Relaxed structures from a DFT study of these cases:
- an O vacancy with 2 N in place of 2 O beside it near the interface of amorphous Al2O3 on bixbyite In2O3(001)
- an O vacancy near the interface of amorphous Al2O3 on bixbyite In2O3(001)

They can include metastable forms and reference structures, such as a clean host or a free molecule. Learned potentials proposed many of the starting structures, and made any amorphous part.

A periodic cell (Al44In48N2O135, charge +4), relaxed in r2SCAN:
229
Lattice="10.1571 0 0 0 10.1571 0 0 0 26.5713" pbc="T T T"
O 9.701 3.234 0.035
O 2.812 4.375 0.024
O 6.615 4.006 0.162
O 3.893 9.271 0.315
In 2.627 7.695 0.989
In 10.129 4.958 1.107
In 0.204 9.754 1.086
In 7.925 2.639 1.214
In 5.319 5.346 1.216
In 7.594 7.681 1.175
In 5.255 0.398 1.335
In 2.774 2.573 1.288
O 1.215 6.318 2.032
O 9.318 1.188 2.091
O 6.325 9.007 2.178
O 4.262 3.886 2.259
O 3.988 6.682 2.308
O 1.708 9.069 2.427
O 1.363 3.605 2.45
O 8.758 4.098 2.53
O 6.771 6.246 2.522
O 9.084 8.585 2.466
O 3.685 1.18 2.609
O 6.52 1.636 2.621
In 2.702 5.136 3.308
In 7.843 0.046 3.383
In 10.016 2.637 3.696
In 0.482 7.676 3.661
In 5.514 7.658 3.704
In 4.955 2.579 3.818
In 2.662 0.055 4.059
In 7.77 5.166 4.108
O 1.374 1.671 4.8
O 1.727 6.282 4.818
O 9.101 6.752 4.803
O 4.005 8.636 4.769
O 8.762 1.226 4.883
O 6.457 3.594 4.88
O 3.659 4.059 4.915
O 6.782 9.126 4.886
O 1.236 9.044 5.223
O 4.116 1.26 5.322
O 9.219 3.965 5.266
O 6.318 6.365 5.264
In 0.146 0.439 6.242
In 0.155 5.527 6.23
In 2.674 7.702 6.22
In 7.757 7.729 6.242
In 2.696 2.646 6.255
In 7.786 2.637 6.286
In 5.218 4.827 6.279
In 5.241 9.904 6.264
O 1.272 3.995 7.206
O 4.099 6.381 7.209
O 9.168 9.079 7.202
O 6.337 1.304 7.308
O 1.704 1.23 7.569
O 6.79 4.065 7.615
O 8.727 6.301 7.556
O 1.333 6.763 7.631
O 3.639 9.141 7.55
O 9.102 1.666 7.683
O 4.025 3.607 7.707
O 6.419 8.695 7.674
In 2.682 5.2 8.438
In 7.739 0.129 8.483
In 9.946 7.746 8.749
In 0.487 2.669 8.761
In 4.862 7.731 8.767
In 5.57 2.675 8.856
In 2.683 0.13 9.086
In 7.758 5.212 9.113
O 9.104 3.629 9.875
O 6.404 6.773 9.89
O 1.322 8.736 9.86
O 4.021 1.683 9.956
O 1.696 4.109 9.979
O 3.633 6.328 9.99
O 8.718 9.187 9.968
O 6.774 1.265 10.187
O 1.26 1.34 10.344
O 9.17 6.419 10.319
O 4.09 9.109 10.317
O 6.366 4.019 10.407
In 2.667 2.688 11.296
In 0.115 4.872 11.273
In 5.243 5.591 11.335
In 2.665 7.803 11.261
In 7.728 7.75 11.29
In 0.137 9.97 11.282
In 5.139 0.445 11.387
In 7.824 2.722 11.353
O 4.095 4.034 12.231
O 1.194 6.446 12.268
O 6.336 9.14 12.268
O 9.2 1.367 12.377
O 8.726 4.171 12.644
O 9.151 8.685 12.639
O 1.683 9.165 12.65
O 1.357 3.655 12.745
O 6.769 6.377 12.708
O 4.014 6.921 12.708
O 3.642 1.316 12.798
In 2.654 5.358 13.319
O 6.566 1.697 13.358
In 7.863 0.002 13.472
In 0.437 7.684 13.836
In 10.018 2.761 13.914
In 5.52 7.762 13.94
In 4.459 2.851 14.04
In 2.547 0.058 14.222
In 7.804 5.304 14.253
N 6.172 1.921 14.85
O 3.678 4.501 14.84
O 8.893 6.988 14.918
O 4.317 9.337 14.858
O 6.929 9.016 14.957
O 1.161 1.447 15.07
O 8.814 0.938 15.239
O 1.915 6.386 15.182
O 6.045 6.032 15.365
N 8.881 3.812 15.48
O 1.14 8.935 15.452
Al 5.049 0.519 15.752
Al 7.812 2.29 15.802
O 3.574 1.585 15.991
Al 8.033 8.14 15.958
Al 0.065 0.16 16.118
Al 2.894 5.045 16.278
O 1.452 3.964 16.388
Al 1.949 2.194 16.656
Al 1.601 7.38 16.65
Al 9.996 4.768 16.77
Al 5.848 5.339 16.952
O 9.157 9.072 16.958
O 4.593 4.143 17.161
O 5.712 0.136 17.317
O 0.093 6.517 17.268
O 6.98 7.715 17.332
O 0.728 1.108 17.508
O 7.426 2.225 17.536
O 7.593 5.053 17.482
O 3.003 6.315 17.52
O 1.418 8.576 17.996
Al 5.821 8.763 18.201
O 2.404 2.868 18.445
Al 9.849 8.19 18.382
Al 8.021 3.604 18.487
O 9.77 4.014 18.453
Al 7.492 6.5 18.479
Al 6.578 1.045 18.647
Al 4.121 3.255 18.592
O 5.75 6.163 18.764
O 4.236 8.305 18.762
Al 3.854 6.478 19.21
Al 2.622 8.783 19.23
Al 0.764 0.748 19.261
O 4.995 1.859 19.372
O 6.814 9.538 19.425
Al 1.079 3.6 19.459
O 8.762 7.112 19.486
O 9.739 9.586 19.622
O 2.464 0.298 19.715
O 6.806 3.901 19.695
O 4.112 4.582 19.764
O 7.717 1.525 20.048
O 2.281 7.262 20.063
O 0.284 2.184 20.209
Al 5.829 5.259 20.546
Al 8.202 9.923 20.611
Al 3.926 0.984 20.742
O 1.774 4.707 20.658
Al 6.451 2.584 20.931
O 4.603 6.599 20.972
Al 8.483 6.891 21.274
Al 1.524 6.334 21.368
O 3.031 2.356 21.521
Al 3.551 4.09 21.461
O 7.202 5.792 21.543
Al 9.239 2.307 21.6
O 5.528 1.214 21.722
O 3.697 9.506 21.734
O 5.375 3.959 21.801
O 7.819 8.483 21.758
O 9.977 6.2 21.944
O 9.11 0.577 22.038
O 7.719 3.026 22.108
Al 4.012 7.759 22.113
O 0.161 3.385 22.578
O 2.382 7.245 22.675
Al 1.827 2.751 22.923
O 1.444 0.917 23.013
O 2.834 4.39 23.048
Al 6.766 4.188 23.147
Al 2.904 10.124 23.178
Al 9.865 4.967 23.339
Al 6.941 8.391 23.318
Al 10.092 0.061 23.402
Al 5.672 1.177 23.464
O 5.215 7.859 23.463
O 0.083 8.539 23.921
O 6.877 10.068 24.004
O 4.068 0.873 24.132
O 8.308 4.734 24.094
O 6.083 2.721 24.182
O 5.928 5.371 24.238
O 7.885 7.393 24.408
Al 1.733 7.578 24.428
O 0.862 5.774 24.472
O 2.562 9.179 24.579
O 1.658 3.048 24.698
O 9.461 1.036 24.819
Al 2.442 4.798 24.778
Al 4.918 6.678 24.835
O 3.178 6.585 25.159
Al 7.413 5.796 25.259
Al 7.885 0.383 25.402
Al 9.405 7.792 25.381
Al 0.486 2.155 25.62
Al 3.239 0.294 25.737
Al 5.528 2.871 25.844
O 4.126 4.334 25.83
O 6.021 6.778 26.302
O 0.89 7.979 26.263
O 8.567 9.162 26.327
O 6.841 1.333 26.427
O 1.608 1.029 26.541
O 4.255 1.752 26.517
O 8.768 6.326 26.501

A periodic cell (Al44In48N2O135, charge +4), relaxed in r2SCAN:
229
Lattice="10.1571 0 0 0 10.1571 0 0 0 26.5713" pbc="T T T"
O 9.727 3.261 0.023
O 2.814 4.394 0.023
O 6.67 4.071 0.093
O 3.913 9.3 0.315
In 2.651 7.724 0.988
In 0.006 4.991 1.099
In 0.213 9.759 1.072
In 7.953 2.675 1.182
In 5.334 5.376 1.217
In 7.598 7.707 1.165
In 5.285 0.442 1.31
In 2.797 2.598 1.277
O 1.242 6.35 2.042
O 9.344 1.216 2.061
O 4.286 3.916 2.241
O 6.348 9.052 2.16
O 4.011 6.721 2.316
O 1.392 3.644 2.432
O 1.732 9.108 2.416
O 8.779 4.131 2.507
O 6.787 6.28 2.515
O 9.103 8.609 2.457
O 3.724 1.22 2.589
O 6.551 1.688 2.597
In 2.724 5.183 3.299
In 7.88 0.096 3.356
In 10.047 2.682 3.664
In 0.521 7.73 3.656
In 5.543 7.712 3.689
In 4.997 2.634 3.801
In 2.694 0.115 4.038
In 7.819 5.231 4.085
O 1.416 1.742 4.778
O 6.496 3.677 4.844
O 1.773 6.348 4.818
O 9.145 6.811 4.801
O 4.046 8.705 4.753
O 8.809 1.285 4.85
O 3.703 4.132 4.893
O 6.825 9.183 4.855
O 9.279 4.038 5.234
O 6.371 6.443 5.25
O 1.281 9.111 5.212
O 4.138 1.33 5.293
In 0.205 0.525 6.219
In 2.74 2.727 6.234
In 7.845 2.721 6.234
In 5.266 4.919 6.247
In 0.208 5.595 6.22
In 2.724 7.781 6.21
In 7.805 7.803 6.221
In 5.288 9.983 6.218
O 6.396 1.4 7.176
O 1.327 4.077 7.2
O 4.16 6.476 7.207
O 9.227 9.159 7.168
O 3.692 9.233 7.533
O 1.758 1.315 7.552
O 9.172 1.776 7.647
O 6.874 4.173 7.574
O 8.793 6.392 7.561
O 1.391 6.84 7.623
O 6.471 8.788 7.634
O 4.086 3.712 7.662
In 7.801 0.219 8.396
In 2.753 5.296 8.427
In 10.009 7.825 8.729
In 0.543 2.758 8.755
In 5.658 2.783 8.759
In 4.917 7.856 8.756
In 2.746 0.228 9.07
In 7.819 5.316 9.109
O 1.387 8.808 9.843
O 6.871 1.383 9.947
O 4.081 1.834 9.866
O 9.179 3.734 9.934
O 6.481 6.913 9.863
O 8.788 9.274 9.916
O 1.756 4.216 9.954
O 3.704 6.453 9.994
O 1.328 1.428 10.324
O 4.146 9.243 10.326
O 6.437 4.164 10.372
O 9.244 6.498 10.358
In 0.19 10.039 11.227
In 5.246 0.684 11.273
In 2.757 2.805 11.255
In 7.843 2.799 11.297
In 0.202 4.952 11.305
In 5.331 5.753 11.321
In 2.72 7.89 11.257
In 7.812 7.897 11.261
O 4.149 4.232 12.151
O 6.391 9.337 12.162
O 9.281 1.427 12.306
O 1.294 6.5 12.326
O 1.716 9.254 12.621
O 3.693 1.478 12.74
O 6.509 1.922 12.693
O 1.409 3.707 12.679
O 6.812 6.625 12.679
O 9.162 8.86 12.657
O 4.039 7.091 12.793
O 8.89 4.12 12.88
In 7.802 0.282 13.404
In 2.771 5.38 13.403
In 5.502 8.208 13.734
In 0.063 2.618 13.794
In 4.971 2.996 13.75
In 0.431 7.774 13.794
In 2.613 0.19 14.106
In 7.823 5.397 14.138
O 5.9 4.927 14.654
O 3.4 4.055 14.839
O 7.016 9.122 14.845
O 8.885 7.021 14.88
O 4.379 9.777 14.934
O 8.921 1.234 15.168
O 1.303 1.477 15.165
O 2.005 6.365 15.22
O 1.131 8.958 15.418
N 5.991 2.29 15.64
Al 8.001 8.173 15.907
Al 0.08 0.151 16.134
Al 7.78 2.262 16.08
N 8.443 4.145 16.107
Al 4.897 0.831 16.172
Al 5.742 4.082 16.169
Al 2.854 4.961 16.285
O 1.272 3.958 16.457
Al 1.59 7.345 16.682
O 3.524 1.694 16.932
Al 1.828 2.236 16.871
O 9.088 9.111 16.918
O 7.312 4.702 17.048
Al 9.989 4.805 17.05
O 6.916 7.503 17.139
O 4.363 4.236 17.186
O 0.006 6.559 17.272
O 5.708 10.065 17.422
O 0.569 1.124 17.563
O 2.817 6.24 17.59
O 7.748 1.873 17.786
O 1.331 8.587 17.98
Al 7.346 6.149 18.216
Al 5.834 8.462 18.298
Al 9.731 8.122 18.356
Al 3.954 3.038 18.459
O 2.169 2.913 18.628
Al 6.535 0.827 18.714
O 9.675 4.116 18.684
O 4.165 8.188 18.812
Al 8.346 2.915 19.103
O 5.837 6.309 19.057
Al 3.795 6.331 19.19
Al 2.555 8.74 19.227
Al 0.669 0.697 19.294
O 8.579 6.926 19.336
O 4.984 1.785 19.401
O 6.826 9.361 19.485
O 9.663 9.505 19.64
Al 0.985 3.655 19.667
O 6.949 3.842 19.691
O 4.122 4.445 19.665
O 2.36 0.268 19.754
O 7.623 1.42 20.14
O 2.153 7.274 20.088
O 10.106 2.197 20.174
Al 5.836 5.185 20.51
Al 8.169 9.8 20.677
Al 3.868 0.967 20.762
O 1.776 4.748 20.774
Al 6.348 2.54 20.948
O 4.352 6.316 21.095
Al 8.371 6.759 21.16
Al 3.549 4.184 21.426
Al 1.451 6.388 21.412
O 2.981 2.382 21.489
O 7.122 5.687 21.68
O 3.665 9.447 21.729
O 5.465 1.161 21.753
Al 9.216 2.23 21.836
O 5.359 3.89 21.763
O 7.804 8.362 21.767
O 9.89 6.156 21.91
O 9.103 0.483 22.099
O 7.681 2.962 22.127
Al 3.951 7.681 22.115
O 0.189 3.356 22.62
O 2.309 7.269 22.722
O 1.448 0.889 23.004
Al 1.899 2.743 22.955
Al 6.756 4.242 23.086
O 2.894 4.35 23.093
Al 2.899 10.065 23.188
Al 9.84 4.966 23.346
Al 6.934 8.32 23.334
O 5.192 7.812 23.44
Al 10.128 0 23.451
Al 5.657 1.153 23.484
O 0.062 8.486 23.951
O 6.869 10.025 24.006
O 4.049 0.841 24.132
O 8.298 4.694 24.105
O 6.066 2.711 24.161
O 5.905 5.335 24.264
O 0.851 5.747 24.473
O 7.856 7.339 24.451
Al 1.709 7.57 24.475
O 2.517 9.184 24.62
O 1.691 3.02 24.723
O 9.475 1.026 24.823
Al 2.442 4.793 24.78
Al 4.911 6.657 24.841
O 3.167 6.588 25.169
Al 7.39 5.708 25.313
Al 7.883 0.372 25.392
Al 9.375 7.75 25.398
Al 0.497 2.153 25.632
Al 3.237 0.312 25.741
Al 5.534 2.925 25.811
O 4.157 4.386 25.885
O 6.005 6.79 26.311
O 0.878 7.949 26.282
O 8.567 9.156 26.321
O 6.867 1.355 26.416
O 4.273 1.788 26.494
O 8.765 6.307 26.527
O 1.616 1.032 26.556

A periodic cell (Al44In48N2O135, charge +4), relaxed in r2SCAN:
229
Lattice="10.1571 0 0 0 10.1571 0 0 0 26.5713" pbc="T T T"
O 9.752 3.299 0.019
O 2.841 4.433 0.029
O 6.664 4.103 0.117
O 3.928 9.341 0.294
In 2.673 7.749 0.973
In 0.01 5.018 1.097
In 0.233 9.808 1.075
In 7.965 2.701 1.189
In 5.344 5.398 1.225
In 7.613 7.738 1.181
In 5.298 0.463 1.307
In 2.81 2.624 1.278
O 1.259 6.369 2.018
O 9.349 1.241 2.074
O 6.342 9.062 2.174
O 4.303 3.929 2.252
O 4.014 6.731 2.313
O 1.399 3.65 2.448
O 1.739 9.113 2.409
O 8.792 4.144 2.513
O 6.799 6.291 2.524
O 9.114 8.638 2.461
O 3.72 1.223 2.592
O 6.557 1.691 2.599
In 2.735 5.175 3.301
In 7.865 0.089 3.368
In 0.509 7.709 3.644
In 10.049 2.67 3.678
In 5.543 7.695 3.701
In 4.983 2.607 3.807
In 2.696 0.083 4.038
In 7.795 5.192 4.096
O 1.4 1.689 4.784
O 1.749 6.305 4.806
O 9.13 6.773 4.781
O 4.028 8.66 4.765
O 8.793 1.251 4.866
O 6.486 3.617 4.867
O 3.684 4.079 4.905
O 6.811 9.153 4.874
O 9.244 3.983 5.249
O 1.269 9.065 5.205
O 4.145 1.278 5.307
O 6.339 6.385 5.257
In 0.172 0.449 6.22
In 2.721 2.655 6.238
In 0.181 5.538 6.209
In 2.696 7.716 6.208
In 7.78 7.74 6.223
In 7.813 2.649 6.269
In 5.243 4.84 6.27
In 5.259 9.913 6.253
O 1.292 3.998 7.19
O 4.113 6.383 7.195
O 9.198 9.081 7.175
O 6.359 1.31 7.287
O 8.748 6.301 7.528
O 3.66 9.145 7.548
O 1.735 1.226 7.557
O 6.806 4.058 7.596
O 1.359 6.765 7.615
O 9.127 1.664 7.66
O 4.046 3.605 7.694
O 6.436 8.7 7.656
In 2.7 5.193 8.421
In 7.76 0.126 8.452
In 0.521 2.654 8.74
In 9.968 7.739 8.722
In 5.577 2.655 8.838
In 4.876 7.727 8.752
In 2.697 0.115 9.089
In 7.781 5.197 9.083
O 9.126 3.609 9.832
O 6.41 6.734 9.828
O 1.34 8.711 9.861
O 8.736 9.175 9.927
O 4.035 1.669 9.964
O 1.732 4.081 9.97
O 3.647 6.305 9.98
O 6.779 1.227 10.167
O 1.268 1.319 10.338
O 9.203 6.398 10.284
O 4.094 9.086 10.325
O 6.379 3.982 10.381
In 0.144 4.844 11.239
In 7.73 7.734 11.215
In 2.682 2.656 11.315
In 7.852 2.677 11.291
In 5.239 5.534 11.304
In 2.673 7.763 11.263
In 0.145 9.946 11.263
In 5.139 0.43 11.404
O 6.333 9.093 12.237
O 4.12 3.987 12.29
O 1.21 6.392 12.287
O 9.186 1.323 12.368
O 8.752 4.122 12.568
O 6.792 6.356 12.58
O 9.143 8.66 12.579
O 1.344 3.606 12.73
O 3.994 6.845 12.704
O 1.673 9.115 12.658
O 3.611 1.258 12.814
O 6.527 1.589 13.376
In 2.655 5.292 13.358
In 7.855 10.089 13.46
In 0.406 7.656 13.792
In 10.017 2.686 13.896
In 5.531 7.712 13.858
In 4.437 2.756 14.104
In 7.825 5.25 14.103
In 2.53 10.133 14.25
O 8.828 6.982 14.802
O 4.264 9.197 14.839
N 6.102 1.75 14.87
O 3.467 4.296 14.922
O 6.878 8.975 14.965
O 1.15 1.356 15.082
O 6.002 5.85 15.068
O 8.785 0.846 15.244
O 1.839 6.314 15.277
N 8.77 3.688 15.38
O 0.977 8.837 15.483
Al 5.051 0.272 15.839
Al 7.724 2.177 15.764
Al 7.992 8.064 15.94
Al 0.011 0.102 16.144
O 3.585 1.446 16.076
Al 2.724 4.989 16.333
O 1.298 3.839 16.363
Al 1.947 2.12 16.647
Al 9.813 4.544 16.723
Al 6.013 5.425 16.732
Al 1.262 7.202 16.733
O 6.902 7.305 17.148
O 9.019 9.03 17.053
O 4.638 4.414 17.174
O 9.823 6.317 17.194
O 5.638 9.907 17.418
O 0.725 1.057 17.534
O 7.289 2.071 17.483
O 7.537 4.84 17.468
O 2.489 6.064 17.742
O 1.29 8.473 18.024
Al 7.955 6.344 18.333
O 2.446 2.934 18.392
Al 4.198 3.315 18.51
Al 7.924 3.368 18.547
O 9.678 3.882 18.452
Al 5.896 8.267 18.495
Al 6.466 0.851 18.603
Al 9.761 8.463 18.579
O 4.149 7.934 18.785
Al 2.627 8.757 19.157
Al 0.835 0.861 19.312
O 4.966 1.84 19.277
O 6.41 6.608 19.313
Al 1.104 3.697 19.391
Al 3.312 6.25 19.396
O 6.865 9.446 19.474
O 2.522 0.294 19.645
O 8.967 7.172 19.552
O 6.799 3.964 19.721
O 4.209 4.625 19.689
O 9.745 9.793 19.723
O 7.665 1.573 19.941
O 2.108 7.447 20.206
O 0.387 2.292 20.265
O 1.846 4.944 20.474
Al 5.926 5.411 20.561
Al 3.943 1.063 20.706
Al 8.167 10.02 20.674
Al 6.491 2.654 20.93
O 4.338 6.4 21.137
Al 8.441 6.924 21.297
O 3.087 2.49 21.477
Al 3.684 4.266 21.476
Al 1.452 6.436 21.483
O 5.562 1.268 21.684
Al 9.336 2.409 21.661
O 3.723 9.55 21.73
O 5.439 4.012 21.799
O 7.206 5.81 21.79
O 7.835 8.535 21.798
O 9.933 6.228 22.019
O 9.095 0.684 22.066
O 7.79 3.098 22.073
Al 3.956 7.785 22.15
O 0.236 3.496 22.599
O 2.33 7.348 22.764
Al 1.904 2.837 22.895
O 1.466 0.987 22.951
O 2.819 4.512 23.009
Al 6.828 4.327 23.096
Al 2.919 0.023 23.165
Al 6.946 8.419 23.349
Al 10.116 0.128 23.399
Al 5.699 1.239 23.438
Al 9.868 5.027 23.417
O 5.211 7.893 23.461
O 0.067 8.611 23.939
O 6.889 10.115 24.004
O 4.089 0.941 24.1
O 6.129 2.778 24.143
O 8.329 4.747 24.167
O 5.93 5.404 24.277
O 7.873 7.417 24.448
O 0.876 5.826 24.532
Al 1.728 7.675 24.496
O 2.547 9.286 24.592
O 1.734 3.093 24.681
O 9.503 1.107 24.816
Al 2.467 4.868 24.782
Al 4.936 6.728 24.856
O 3.192 6.676 25.208
Al 7.408 5.789 25.326
Al 7.915 0.452 25.385
Al 9.389 7.846 25.39
Al 0.54 2.221 25.609
Al 3.275 0.379 25.725
Al 5.569 2.956 25.796
O 4.135 4.397 25.789
O 6.024 6.836 26.331
O 0.897 8.043 26.267
O 8.578 9.231 26.328
O 6.882 1.415 26.409
O 1.649 1.1 26.544
O 4.303 1.828 26.493
O 8.784 6.38 26.53

A periodic cell (Al44In48N2O135, charge +3, net moment 1 μB), relaxed in r2SCAN:
229
Lattice="10.1571 0 0 0 10.1571 0 0 0 26.5713" pbc="T T T"
O 6.682 4.186 0.041
O 2.139 4.549 0.264
O 3.949 9.447 0.313
In 2.694 7.805 0.987
In 7.996 2.756 1.137
In 0.199 4.989 1.07
In 0.261 9.874 1.064
In 2.787 2.779 1.247
In 5.369 5.467 1.237
In 7.673 7.782 1.198
In 5.34 0.57 1.268
O 9.37 1.284 2.081
O 1.262 6.465 2.125
O 4.301 4.024 2.217
O 6.363 9.122 2.152
O 4.043 6.804 2.332
O 1.761 9.198 2.409
O 8.832 4.178 2.482
O 6.824 6.343 2.523
O 9.135 8.704 2.479
O 3.726 1.329 2.56
O 6.576 1.771 2.595
O 1.434 3.654 2.652
In 7.872 0.15 3.343
In 2.726 5.248 3.319
In 10.046 2.696 3.698
In 0.521 7.768 3.658
In 5.562 7.761 3.686
In 4.985 2.67 3.773
In 2.718 0.15 4.009
In 7.829 5.22 4.064
O 1.399 1.696 4.831
O 9.144 6.808 4.787
O 4.045 8.716 4.772
O 8.793 1.278 4.879
O 6.499 3.658 4.854
O 3.709 4.124 4.901
O 1.77 6.347 4.868
O 6.829 9.2 4.87
O 6.354 6.425 5.241
O 1.296 9.102 5.212
O 4.168 1.325 5.296
O 9.242 4.019 5.268
In 0.188 0.473 6.223
In 2.735 2.688 6.223
In 0.197 5.572 6.207
In 2.711 7.758 6.214
In 7.791 7.77 6.207
In 5.27 9.947 6.238
In 7.818 2.676 6.26
In 5.26 4.878 6.251
O 1.303 4.025 7.196
O 4.129 6.412 7.199
O 9.213 9.104 7.182
O 6.37 1.33 7.293
O 8.758 6.331 7.527
O 1.761 1.252 7.58
O 6.806 4.075 7.59
O 1.375 6.795 7.643
O 3.681 9.176 7.565
O 9.136 1.684 7.666
O 4.055 3.629 7.693
O 6.449 8.724 7.655
In 7.775 0.14 8.449
In 2.71 5.212 8.415
In 0.548 2.664 8.736
In 9.98 7.762 8.724
In 5.572 2.657 8.824
In 4.887 7.753 8.751
In 2.722 0.141 9.105
In 7.79 5.21 9.057
O 9.14 3.623 9.809
O 6.41 6.731 9.816
O 1.354 8.737 9.881
O 8.749 9.191 9.939
O 4.055 1.679 9.988
O 1.762 4.08 9.983
O 3.65 6.324 9.974
O 6.782 1.213 10.18
O 9.201 6.408 10.275
O 1.277 1.331 10.36
O 6.388 3.974 10.361
O 4.117 9.106 10.356
In 0.158 4.853 11.208
In 7.728 7.732 11.191
In 2.7 2.64 11.349
In 7.869 2.673 11.252
In 5.219 5.494 11.264
In 2.681 7.793 11.273
In 0.175 9.951 11.286
In 5.152 0.452 11.469
O 1.221 6.399 12.239
O 4.133 3.959 12.338
O 6.342 9.054 12.271
O 9.178 1.32 12.365
O 8.766 4.127 12.523
O 6.776 6.323 12.538
O 9.153 8.642 12.572
O 1.337 3.598 12.749
O 3.985 6.81 12.664
O 1.685 9.122 12.735
O 3.596 1.254 12.846
O 6.5 1.512 13.346
In 2.666 5.261 13.277
In 7.884 10.064 13.436
In 0.411 7.642 13.789
In 5.519 7.607 13.816
In 9.973 2.703 13.887
In 7.792 5.226 14.044
In 4.307 2.697 14.318
In 2.551 0.019 14.354
N 6.043 1.612 14.814
O 8.768 6.989 14.757
O 4.267 9.082 14.798
O 3.446 4.417 14.974
O 6.835 8.944 15.02
O 0.956 1.298 15.065
O 6.014 5.834 15.067
O 1.571 6.315 15.167
O 8.656 0.749 15.287
N 8.616 3.637 15.307
O 0.94 8.809 15.563
Al 7.622 2.126 15.735
Al 5.469 10.03 15.656
O 3.346 1.522 15.898
Al 7.982 7.986 15.982
Al 2.342 5 16.143
Al 10.088 0.074 16.16
O 1.05 3.799 16.26
Al 1.795 2.117 16.612
Al 9.539 4.513 16.728
Al 6.056 5.342 16.723
Al 1.153 7.25 16.706
O 8.993 8.966 17.097
O 4.899 4.17 17.203
O 9.727 6.3 17.197
O 6.881 7.229 17.169
O 7.207 2.016 17.449
O 5.66 9.816 17.384
O 7.622 4.799 17.464
O 2.417 6.044 17.544
O 0.674 0.997 17.552
O 1.276 8.361 18.15
O 2.392 2.929 18.263
O 9.595 3.715 18.389
Al 7.967 6.308 18.381
Al 4.169 3.265 18.488
Al 5.864 8.187 18.534
Al 6.403 0.799 18.58
Al 7.857 3.242 18.581
Al 9.74 8.421 18.64
O 4.125 7.846 18.744
Al 0.834 0.79 19.33
O 4.916 1.776 19.275
Al 1.012 3.627 19.268
Al 2.997 6.049 19.252
Al 2.658 8.667 19.262
O 6.445 6.594 19.358
O 6.799 9.426 19.511
O 8.983 7.126 19.602
O 2.511 0.232 19.687
O 6.755 3.955 19.716
O 4.078 4.605 19.673
O 9.706 9.768 19.745
O 7.651 1.573 19.871
O 1.596 5.044 20.085
O 0.421 2.248 20.268
O 2.281 7.343 20.365
Al 5.998 5.438 20.626
Al 3.973 1.026 20.74
Al 8.132 9.983 20.694
Al 6.51 2.628 20.925
O 4.503 6.259 21.364
Al 8.56 6.89 21.373
O 3.178 2.503 21.517
Al 3.824 4.294 21.481
O 5.626 1.229 21.686
Al 9.373 2.365 21.662
Al 1.629 6.195 21.652
O 3.776 9.536 21.747
O 5.513 3.958 21.821
O 7.323 5.746 21.819
O 7.854 8.489 21.822
O 7.834 3.059 22.026
O 9.098 0.651 22.061
O 10.037 6.188 22.087
Al 3.996 7.737 22.16
O 0.191 3.452 22.642
O 2.495 4.727 22.562
Al 1.894 2.899 22.802
O 1.498 0.998 22.909
O 2.405 7.385 22.862
Al 6.938 4.273 23.08
Al 2.954 0.025 23.179
Al 0.001 0.122 23.396
Al 5.763 1.216 23.449
Al 6.973 8.397 23.392
Al 9.925 5.018 23.479
O 5.233 7.899 23.521
O 0.083 8.61 23.953
O 6.947 10.102 24.017
O 4.147 0.947 24.099
O 6.247 2.76 24.117
O 8.358 4.733 24.196
O 5.954 5.412 24.222
O 7.901 7.37 24.465
Al 1.757 7.729 24.54
O 1.836 3.173 24.592
O 0.908 5.86 24.588
O 2.531 9.367 24.638
O 9.562 1.121 24.795
Al 4.919 6.722 24.894
Al 2.439 4.913 25.141
Al 7.976 0.467 25.393
O 4.275 4.465 25.381
Al 7.454 5.747 25.41
O 3.196 6.764 25.383
Al 9.42 7.827 25.408
Al 0.596 2.294 25.552
Al 3.296 0.472 25.736
Al 5.501 3.142 25.662
O 6.046 6.834 26.319
O 0.911 8.092 26.301
O 8.618 9.231 26.322
O 6.95 1.385 26.446
O 1.685 1.195 26.521
O 4.323 1.982 26.459
O 9.721 3.294 26.527
O 8.825 6.387 26.564
